Relaxed structures: Pm-3m TbZn(110) on F-43m BP(110)

3 cells of TbZn(110) on 4 of BP(110), with [1-11] along [1-10]; the film is strained by +4.2% and +4.2% in the plane and −3.0% along its normal. The learned potential PET-MAD placed the film on the substrate, for up to three pairs of terminations. DFT then relaxed up to 6 Å on each side of the interface, with the rest of the substrate held and the rest of the film rigid, and the same atoms of each slab alone.

The interface (56 B, 56 P, 15 Tb and 15 Zn atoms), relaxed in r2SCAN+rVV10:
142
Lattice="6.4021 0 0 0 9.0539 0 0 0 46.08" pbc="T T F"
P 0.001 1.087 6.73
P 3.201 1.087 6.73
P 0.001 5.614 6.73
P 3.201 5.614 6.73
B 1.602 2.029 7.201
B 4.803 2.029 7.201
B 1.602 6.556 7.201
B 4.803 6.556 7.201
B 0 0.004 8.448
B 3.201 0.004 8.448
B 0 4.531 8.448
B 3.201 4.531 8.448
P 1.601 3.427 8.471
P 4.802 3.427 8.471
P 1.601 7.954 8.471
P 4.802 7.954 8.471
P 0.001 1.128 10.069
P 3.202 1.128 10.069
B 1.602 2.262 10.082
B 4.803 2.262 10.082
P 0.001 5.655 10.069
P 3.202 5.655 10.069
B 1.602 6.789 10.082
B 4.803 6.789 10.082
B 0 0 11.675
B 3.201 0 11.675
P 1.601 3.395 11.675
P 4.802 3.395 11.675
B 0 4.527 11.675
B 3.201 4.527 11.675
P 1.601 7.922 11.675
P 4.802 7.922 11.675
P 0 1.132 13.276
P 3.201 1.132 13.276
B 1.601 2.264 13.276
B 4.802 2.264 13.276
P 0 5.659 13.276
P 3.201 5.659 13.276
B 1.601 6.79 13.276
B 4.802 6.79 13.276
B 0 0 14.876
B 3.201 0 14.876
P 1.601 3.395 14.876
P 4.802 3.395 14.876
B 0 4.527 14.876
B 3.201 4.527 14.876
P 1.601 7.922 14.876
P 4.802 7.922 14.876
P 0 1.132 16.477
P 3.201 1.132 16.477
B 1.601 2.264 16.477
B 4.802 2.264 16.477
P 0 5.659 16.477
P 3.201 5.659 16.477
B 1.601 6.79 16.477
B 4.802 6.79 16.477
B 0 0 18.077
B 3.201 0 18.077
P 1.601 3.395 18.077
P 4.802 3.395 18.077
B 0 4.527 18.077
B 3.201 4.527 18.077
P 1.601 7.922 18.077
P 4.802 7.922 18.077
P 0 1.132 19.678
P 3.201 1.132 19.678
B 1.601 2.264 19.678
B 4.802 2.264 19.678
P 0 5.659 19.678
P 3.201 5.659 19.678
B 1.601 6.79 19.678
B 4.802 6.79 19.678
B 0 0 21.278
B 3.201 0 21.278
P 1.601 3.395 21.278
P 4.802 3.395 21.278
B 0 4.527 21.278
B 3.201 4.527 21.278
P 1.601 7.922 21.278
P 4.802 7.922 21.278
P 0 1.128 22.893
P 3.197 1.125 22.879
B 1.599 2.26 22.875
B 4.8 2.259 22.87
P 3.2 5.662 22.88
P 6.4 5.66 22.886
B 1.596 6.79 22.886
B 4.802 6.793 22.874
B 6.401 0 24.512
P 1.596 3.402 24.467
P 4.8 3.392 24.462
B 3.2 4.526 24.475
B 6.4 4.525 24.489
P 1.587 7.908 24.504
P 4.801 7.917 24.479
B 3.188 9.04 24.478
B 4.784 2.246 26.031
P 3.191 1.137 26.062
P 6.4 1.146 26.142
B 1.597 2.277 26.052
P 6.391 5.623 26.133
P 3.197 5.653 26.088
B 1.599 6.763 26.116
B 4.797 6.761 26.06
B 3.215 0.062 27.643
P 4.703 3.339 27.631
P 4.822 7.944 27.597
P 1.623 3.383 27.707
B 6.314 4.463 27.748
B 3.218 4.566 27.69
P 1.643 7.937 27.73
B 0.013 9.044 27.73
Zn 2.913 1.805 29.235
Zn 4.833 5.567 29.237
Tb 1.552 5.546 29.55
Tb 6.201 2.276 29.628
Zn 0.386 8.481 29.883
Tb 3.671 8.243 29.995
Zn 5.001 0.825 32.133
Zn 0.641 3.82 32.125
Tb 3.789 3.785 32.069
Tb 1.696 0.826 32.208
Tb 5.943 6.767 32.198
Zn 2.647 6.706 32.272
Zn 2.726 2.28 34.58
Tb 5.927 2.28 34.58
Tb 1.659 5.298 34.58
Zn 4.86 5.298 34.58
Zn 0.592 8.316 34.58
Tb 3.793 8.316 34.58
Tb 1.664 0.775 37.004
Zn 4.863 0.772 37.033
Zn 0.595 3.79 37.033
Tb 3.798 3.793 37.004
Zn 2.729 6.808 37.033
Tb 5.932 6.811 37.004
Zn 2.732 2.277 39.39
Tb 5.929 2.275 39.382
Tb 1.661 5.293 39.382
Zn 4.866 5.295 39.39
Zn 0.598 8.313 39.39
Tb 3.795 8.311 39.382

The strained slab of Pm-3m TbZn(110) alone (15 Tb and 15 Zn atoms), relaxed in r2SCAN+rVV10:
30
Lattice="6.4021 0 0 0 9.0539 0 0 0 23.04" pbc="T T F"
Zn 2.682 2.24 6.755
Tb 5.883 2.241 6.76
Tb 1.615 5.259 6.76
Zn 4.816 5.258 6.755
Zn 0.548 8.277 6.755
Tb 3.749 8.277 6.76
Tb 1.613 0.732 9.11
Zn 4.816 0.732 9.073
Tb 3.747 3.749 9.11
Zn 0.548 3.75 9.073
Zn 2.682 6.768 9.073
Tb 5.882 6.767 9.11
Zn 2.68 2.242 11.519
Tb 5.881 2.242 11.519
Tb 1.613 5.26 11.519
Zn 4.814 5.26 11.519
Zn 0.546 8.278 11.519
Tb 3.747 8.278 11.519
Tb 1.617 0.737 13.943
Tb 3.751 3.755 13.943
Tb 5.885 6.773 13.943
Zn 4.816 0.734 13.972
Zn 0.548 3.752 13.972
Zn 2.682 6.77 13.972
Zn 2.685 2.239 16.329
Tb 5.882 2.237 16.321
Tb 1.614 5.255 16.321
Zn 4.819 5.257 16.329
Zn 0.551 8.275 16.329
Tb 3.748 8.273 16.321
